Relaxed crystal structures

IrGaSi (F-43m), relaxed in PBEsol:
{"group": "F-43m", "cell": {"a": 5.769}, "sites": [["Ir", "4a", 0, 0, 0], ["Ga", "4c", 0.25, 0.25, 0.25], ["Si", "4d", 0.75, 0.75, 0.75]]}

Pt2Ga7Si (P-4m2), relaxed in r2SCAN:
{"group": "P-4m2", "cell": {"a": 4.008, "c": 10.967}, "sites": [["Si", "1a", 0, 0, 0], ["Ga", "1b", 0.5, 0.5, 0], ["Pt", "2g", 0, 0.5, 0.136], ["Ga", "2e", 0, 0, 0.2874], ["Ga", "2f", 0.5, 0.5, 0.289], ["Ga", "2g", 0, 0.5, 0.536]]}

Pt3Ga2Al3Si (P3m1), relaxed in r2SCAN:
{"group": "P3m1", "cell": {"a": 4.148, "c": 10.204}, "sites": [["Pt", "1a", 0, 0, 0.004], ["Pt", "1c", "2/3", "1/3", 0.3205], ["Pt", "1b", "1/3", "2/3", 0.6581], ["Si", "1a", 0, 0, 0.2477], ["Al", "1a", 0, 0, 0.7496], ["Ga", "1c", "2/3", "1/3", 0.575], ["Al", "1c", "2/3", "1/3", 0.0768], ["Ga", "1b", "1/3", "2/3", 0.908], ["Al", "1b", "1/3", "2/3", 0.4061]]}

Pt3Ga2Al3Si (Imm2), relaxed in r2SCAN:
{"group": "Imm2", "cell": {"a": 4.139, "b": 12.398, "c": 5.925}, "sites": [["Pt", "2a", 0, 0, 0.992], ["Pt", "4d", 0, 0.3402, 0.0158], ["Si", "2b", 0, 0.5, 0.2637], ["Ga", "4d", 0, 0.1658, 0.2569], ["Al", "2b", 0, 0.5, 0.7459], ["Al", "4d", 0, 0.1705, 0.7616]]}

Pt3Ga2Al3Si (Imm2), relaxed in PBEsol:
{"group": "Imm2", "cell": {"a": 4.131, "b": 12.39, "c": 5.912}, "sites": [["Pt", "2a", 0, 0, 0.992], ["Pt", "4d", 0, 0.3403, 0.0168], ["Si", "2b", 0, 0.5, 0.2636], ["Ga", "4d", 0, 0.1656, 0.2575], ["Al", "2b", 0, 0.5, 0.7472], ["Al", "4d", 0, 0.171, 0.7626]]}

Pt3Ga2Al3Si (Imm2), relaxed in PBEsol:
{"group": "Imm2", "cell": {"a": 4.166, "b": 12.586, "c": 5.782}, "sites": [["Pt", "2a", 0, 0, 0.997], ["Pt", "4d", 0, 0.3411, 0.0184], ["Si", "2b", 0, 0.5, 0.2615], ["Al", "4d", 0, 0.1645, 0.2607], ["Al", "2b", 0, 0.5, 0.7496], ["Ga", "4d", 0, 0.1739, 0.7694]]}

Pt3Ga2Al3Si (I-4m2), relaxed in r2SCAN:
{"group": "I-4m2", "cell": {"a": 4.15, "c": 17.671}, "sites": [["Si", "2a", 0, 0, 0], ["Al", "2b", 0, 0, 0.5], ["Ga", "4e", 0, 0, 0.3337], ["Al", "4e", 0, 0, 0.1645], ["Pt", "2c", 0, 0.5, 0.25], ["Pt", "4f", 0, 0.5, 0.5782]]}

Pt2ZnGa2Si (P-4m2), relaxed in PBEsol:
{"group": "P-4m2", "cell": {"a": 4.168, "c": 5.761}, "sites": [["Si", "1a", 0, 0, 0], ["Zn", "1b", 0.5, 0.5, 0], ["Ga", "1c", 0.5, 0.5, 0.5], ["Ga", "1d", 0, 0, 0.5], ["Pt", "2g", 0, 0.5, 0.2404]]}

Pd3Ga2Al3Si (Imm2), relaxed in r2SCAN:
{"group": "Imm2", "cell": {"a": 4.144, "b": 12.352, "c": 5.9}, "sites": [["Pd", "2a", 0, 0, 0.992], ["Pd", "4d", 0, 0.34, 0.0123], ["Si", "2b", 0, 0.5, 0.2626], ["Ga", "4d", 0, 0.1664, 0.2559], ["Al", "2b", 0, 0.5, 0.7418], ["Al", "4d", 0, 0.1699, 0.7582]]}
